Relaxed point defects in BaBe2N2 (I4/mcm)

Each is one defect in a periodic cell, named by the atoms that it adds and removes. Nearby atoms may have rearranged, and its site needn't be the most stable one. Unless it was free, the lattice is the bulk crystal's, which may come from another functional.

One N vacancy (Ba12Be24N23, charge +3), loosely relaxed in r2SCAN+rVV10:
59
Lattice="8.4569 2.819 -4.1886 -2.819 8.4569 -4.1886 2.819 8.4569 4.1886" pbc="T T T"
Ba 5.635 11.262 -6.265
N 6.563 15.024 -4.267
Be 7.66 4.843 -4.214
Be 3.543 6.356 -4.167
N 7.513 6.596 -4.191
N -0.939 7.522 -4.174
N 4.703 7.521 -4.18
Be 0.74 7.744 -4.161
Be 6.344 7.771 -4.201
Be -0.686 9.169 -4.174
Be 4.91 9.188 -4.236
N 0.944 9.392 -4.192
N 6.566 9.399 -4.23
N 3.74 10.343 -4.238
Be 2.09 10.531 -4.23
Be 7.694 10.555 -4.197
Be 3.562 11.983 -4.191
N 1.843 12.174 -4.191
N 7.518 12.201 -4.178
N 4.682 13.148 -4.177
Be 6.343 13.361 -4.197
Be 4.891 14.797 -4.232
Be 7.729 16.186 -4.223
N 7.509 17.843 -4.213
N 1.882 6.569 -4.121
Ba 2.864 2.789 -2.177
Ba 5.674 5.632 -2.194
Ba -0.047 5.674 -2.178
Ba 2.865 8.56 -2.203
Ba 5.609 11.266 -2.092
Ba 8.401 14.126 -2.132
Ba 5.637 16.855 -2.117
Ba 8.413 8.515 -2.002
Ba 0.038 11.235 -1.998
Ba 2.946 14.127 -1.961
N 6.543 7.494 -0.051
N 0.959 1.88 0.003
Be 0.497 3.32 0.018
Be 3.976 5.028 0.026
N 3.706 6.526 0.006
Be 2.203 6.789 -0.025
N 0.891 7.476 0.003
Be 4.925 7.738 0
Be 0.706 9.187 0.02
Be 6.339 9.16 0.009
N 4.676 9.359 0.049
N 1.87 10.318 0.003
N 7.503 10.323 0.014
Be 3.529 10.528 0.037
Be 9.171 10.535 0.014
Be 2.1 11.984 0.019
Be 7.716 11.987 -0.029
N 9.375 12.193 -0.039
N 0.943 13.154 -0.028
N 6.578 13.152 0.016
Be 4.93 13.356 0.048
Be 0.708 14.817 -0.011
N 3.761 12.196 0.071
Ba 2.842 8.488 2.191

One N vacancy (Ba12Be24N23, charge +1), loosely relaxed in r2SCAN+rVV10:
59
Lattice="8.4569 2.819 -4.1886 -2.819 8.4569 -4.1886 2.819 8.4569 4.1886" pbc="T T T"
Ba 5.645 11.291 -6.276
Be 7.722 4.907 -4.192
Be 3.541 6.358 -4.184
N 1.877 6.573 -4.17
N 7.537 6.597 -4.174
N 4.701 7.521 -4.177
Be 0.727 7.74 -4.183
Be 6.359 7.751 -4.18
Be -0.71 9.186 -4.195
Be 4.911 9.187 -4.208
N 0.94 9.394 -4.187
N 6.569 9.4 -4.202
N 3.742 10.342 -4.217
Be 7.725 10.547 -4.19
Be 2.088 10.55 -4.206
Be 3.54 11.996 -4.192
N 1.854 12.211 -4.187
N 7.526 12.203 -4.168
N 4.691 13.149 -4.182
Be 6.357 13.363 -4.177
Be 4.906 14.806 -4.203
N 6.572 15.022 -4.214
Be 7.732 16.185 -4.205
N 7.518 17.845 -4.178
Ba 2.832 2.796 -2.14
Ba 5.645 5.618 -2.134
Ba -0.033 5.661 -2.136
Ba 2.822 8.494 -2.131
Ba 0.02 11.236 -2.05
Ba 5.629 11.261 -2.097
Ba 2.857 14.11 -2.059
Ba 8.453 14.107 -2.1
Ba 5.627 16.882 -2.103
Ba 8.425 8.485 -2.046
N 0.955 1.904 -0.019
Be 0.657 3.478 0.01
Be 3.655 4.961 0.003
Be 2.139 6.471 -0.017
N 3.732 6.554 -0.013
N 0.933 7.49 -0.009
N 6.565 7.51 -0.019
Be 4.924 7.739 -0.005
Be 0.723 9.172 0.013
Be 6.361 9.176 0.003
N 4.697 9.378 0.018
N 1.879 10.325 0.019
N 7.525 10.343 0.006
Be 3.538 10.538 0.02
Be 9.186 10.549 0.013
Be 2.098 11.991 0.006
Be 7.733 12.002 -0.018
N 3.759 12.202 0.012
N 9.402 12.216 -0.007
N 0.941 13.152 -0.012
N 6.576 13.156 -0.015
Be 4.917 13.366 0.003
Be 0.717 14.819 -0.002
N 1.876 15.986 -0.013
Ba 2.813 8.453 2.128

One Ba vacancy (Ba11Be24N24, charge -2), relaxed in r2SCAN+rVV10:
59
Lattice="8.4569 2.819 -4.1886 -2.819 8.4569 -4.1886 2.819 8.4569 4.1886" pbc="T T T"
N 7.5 17.824 -4.352
Be 0.728 7.742 -4.251
N 6.579 15.008 -4.259
Be 7.733 16.177 -4.266
Be 7.767 4.862 -4.221
Be 3.558 6.367 -4.191
N 1.892 6.587 -4.214
N 4.711 7.529 -4.228
Be -0.779 9.148 -4.23
Be 4.952 9.23 -4.182
Be 7.684 10.584 -4.197
Be 3.591 11.963 -4.163
N 1.887 12.206 -4.216
Be 6.331 13.316 -4.168
N 7.52 6.555 -4.128
Be 6.365 7.723 -4.12
N 0.919 9.397 -4.147
Be 2.087 10.551 -4.132
Be 4.925 14.82 -4.137
N 6.597 9.37 -4.034
N 3.735 10.319 -4.036
N 7.542 12.226 -4.025
N 4.685 13.176 -4.009
Ba 2.831 2.831 -2.093
Ba 5.739 5.519 -2.087
Ba -0.11 5.721 -2.113
Ba 2.845 8.455 -2.112
Ba 8.464 8.501 -2.104
Ba -0.118 11.156 -2.113
Ba 5.646 11.265 -2.115
Ba 2.801 14.079 -2.101
Ba 8.469 14.115 -2.1
Ba 5.734 16.991 -2.093
N 0.953 1.904 -0.196
N 9.378 12.227 -0.179
N 1.9 15.96 -0.181
Be 0.713 3.548 -0.064
Be 2.087 6.365 -0.07
N 3.766 6.57 -0.065
N 0.924 7.523 -0.114
N 1.883 10.343 -0.056
N 1.875 4.709 -0.028
Be 3.546 4.909 -0.027
N 6.591 7.528 0.02
Be 4.927 7.731 -0.025
Be 0.724 9.179 0.007
Be 6.378 9.188 0.04
N 4.711 9.398 -0.006
Be 3.547 10.558 -0.002
Be 9.237 10.585 -0.002
Be 2.084 12.004 -0.006
Be 7.738 11.999 -0.029
N 3.748 12.227 0.046
N 0.93 13.166 0.021
N 6.579 13.165 0.034
Be 4.911 13.382 0.02
Be 0.687 14.867 -0.027
N 7.542 10.343 0.1
Ba 2.806 8.443 2.099

One Be vacancy (Ba12Be23N24, charge -2), loosely relaxed in r2SCAN+rVV10:
59
Lattice="8.4569 2.819 -4.1886 -2.819 8.4569 -4.1886 2.819 8.4569 4.1886" pbc="T T T"
Ba 5.65 11.294 -6.337
Be 7.84 5.014 -4.205
Be 3.521 6.368 -4.194
N 1.891 6.537 -4.167
N 4.595 7.587 -4.203
Be 6.239 7.735 -4.171
Be -0.718 9.046 -4.214
Be 4.876 9.225 -4.205
N 0.957 9.357 -4.181
N 6.548 9.406 -4.198
N 3.747 10.379 -4.185
Be 2.091 10.561 -4.172
Be 7.722 10.563 -4.228
Be 3.546 12.023 -4.181
N 1.885 12.233 -4.158
N 7.506 12.221 -4.186
N 4.692 13.182 -4.184
Be 6.358 13.378 -4.175
Be 4.914 14.842 -4.18
N 6.568 15.032 -4.176
Be 7.729 16.17 -4.198
N 7.288 6.555 -4.138
N -0.878 7.402 -4.125
Be 0.748 7.659 -4.108
N 7.543 17.835 -4.123
Ba 8.499 8.315 -2.296
Ba -0.221 11.314 -2.329
Ba 5.629 5.623 -2.142
Ba 2.825 8.495 -2.092
Ba 5.666 11.256 -2.077
Ba 2.827 14.123 -2.061
Ba 8.47 14.095 -2.074
Ba 5.605 16.917 -2.106
Ba 2.662 2.861 -1.889
Ba 0.045 5.39 -1.874
N 0.927 1.647 -0.098
N 0.933 7.548 -0.078
Be 2.07 11.973 -0.065
N 3.749 12.211 -0.053
N 2.018 4.862 0.043
Be 3.62 5.029 0.019
Be 2.181 6.46 -0.035
N 3.849 6.686 -0.038
N 6.616 7.562 0.032
Be 4.979 7.802 -0.007
Be 0.709 9.212 -0.034
Be 6.405 9.222 0.005
N 4.744 9.446 -0.017
N 1.898 10.325 0.013
N 7.547 10.349 -0.003
Be 9.193 10.539 -0.004
Be 3.562 10.559 -0.002
Be 7.747 11.992 0.013
N 9.415 12.21 -0.003
N 0.918 13.113 -0.039
N 6.587 13.16 -0.022
Be 4.918 13.351 -0.01
Be 0.756 14.754 0.064
Ba 2.806 8.415 2.135

One interstitial Ba atom (Ba13Be24N24, charge +2), loosely relaxed in r2SCAN+rVV10:
61
Lattice="8.4569 2.819 -4.1886 -2.819 8.4569 -4.1886 2.819 8.4569 4.1886" pbc="T T T"
Ba 5.651 11.255 -6.33
Be 4.893 14.86 -4.459
N 4.716 13.165 -4.378
Be 6.396 13.338 -4.439
N 6.568 15.024 -4.393
N 4.69 7.507 -4.191
Be -0.722 9.168 -4.19
Be 4.902 9.16 -4.225
N 0.948 9.391 -4.193
N 6.567 9.383 -4.179
N 3.762 10.343 -4.206
Be 2.098 10.569 -4.16
Be 7.727 10.563 -4.198
Be 3.554 12.006 -4.227
N 1.885 12.22 -4.176
N 7.515 12.221 -4.16
Be 7.726 16.184 -4.245
N 7.51 17.853 -4.186
Be 7.754 4.904 -4.131
N 7.526 6.573 -4.147
Be 0.726 7.728 -4.136
Be 6.361 7.726 -4.148
N 1.886 6.568 -3.98
Be 3.561 6.399 -3.91
Ba 8.519 8.516 -2.154
Ba 0.013 11.257 -2.151
Ba 5.64 5.613 -2.101
Ba -0.051 5.659 -2.054
Ba 2.777 8.526 -2.051
Ba 5.623 10.977 -2.102
Ba 2.53 14.138 -2.119
Ba 5.656 14.085 -2.085
Ba 8.77 14.127 -2.088
Ba 5.635 17.193 -2.108
Ba 2.799 2.767 -2.044
N 1.876 4.707 -0.05
Be 3.523 4.912 -0.067
Be 2.093 6.371 -0.06
Be 9.181 10.576 -0.054
N 0.942 1.877 0.024
Be 0.726 3.543 0.01
N 3.749 6.58 -0.046
N 0.927 7.535 -0.036
N 6.582 7.512 -0.007
Be 4.908 7.735 -0.034
Be 0.72 9.188 0.007
Be 6.372 9.165 0.021
N 4.708 9.384 0.007
N 1.892 10.349 0.02
N 7.513 10.343 -0.013
Be 3.55 10.555 0.026
Be 2.112 12.014 -0.046
Be 7.719 12.006 0.031
N 3.765 12.216 -0.014
N 9.392 12.221 -0.025
N 0.93 13.156 -0.033
Be 0.706 14.82 0.021
N 1.878 15.969 0.001
N 6.554 13.161 0.215
Be 4.875 13.339 0.271
Ba 2.828 8.442 2.085

One interstitial Be atom (Ba12Be25N24, charge +2), relaxed in r2SCAN+rVV10:
61
Lattice="8.4569 2.819 -4.1886 -2.819 8.4569 -4.1886 2.819 8.4569 4.1886" pbc="T T T"
Ba 5.656 11.302 -6.263
Be 3.588 6.414 -4.434
Be 0.735 7.72 -4.399
N 6.591 9.375 -4.275
N 7.515 12.218 -4.253
N 6.547 3.785 -4.187
N -0.915 7.481 -4.167
Be -0.705 9.153 -4.169
Be 4.924 9.169 -4.201
N 0.967 9.374 -4.2
Be 7.739 10.548 -4.243
Be 2.114 10.58 -4.175
N 1.909 12.233 -4.165
Be 7.754 4.906 -4.143
N 7.543 6.572 -4.069
N 4.7 7.516 -4.107
Be 6.376 7.73 -4.142
N 3.793 10.38 -4.142
N 7.487 17.842 -4.135
Be 3.56 12.021 -3.95
Be 4.867 14.874 -3.961
Be 6.41 13.328 -3.931
Be 7.705 16.181 -3.939
N 4.744 13.22 -3.528
N 6.522 14.988 -3.504
Ba 2.797 2.831 -2.102
Ba 0.004 5.632 -2.09
Ba 5.636 5.632 -2.103
Ba 2.798 8.463 -2.096
Ba 8.509 8.473 -2.111
Ba 5.634 11.019 -2.107
Ba -0.028 11.262 -2.099
Ba 2.546 14.13 -2.107
Be 5.629 14.117 -2.102
Ba 8.734 14.099 -2.085
Ba 5.621 17.182 -2.091
N 6.522 13.218 -0.658
N 4.743 14.989 -0.68
Be 4.857 13.33 -0.259
Be 7.71 12.024 -0.229
Be 3.535 4.909 -0.056
N 3.75 6.574 -0.138
N 6.583 7.521 -0.121
Be 4.909 7.736 -0.064
Be 0.725 9.176 -0.052
N 1.89 10.333 -0.1
N 7.487 10.384 -0.059
N 0.951 1.862 -0.004
Be 0.736 3.533 0.025
N 1.889 4.693 -0.013
Be 2.097 6.361 -0.048
N 0.936 7.518 -0.023
Be 6.362 9.174 -0.009
Be 3.539 10.546 0.021
Be 9.161 10.589 0.002
Be 2.094 11.998 -0.03
N 0.885 13.127 0.042
Be 0.69 14.804 0.038
N 4.697 9.38 0.079
N 3.75 12.22 0.059
Ba 2.811 8.443 2.076
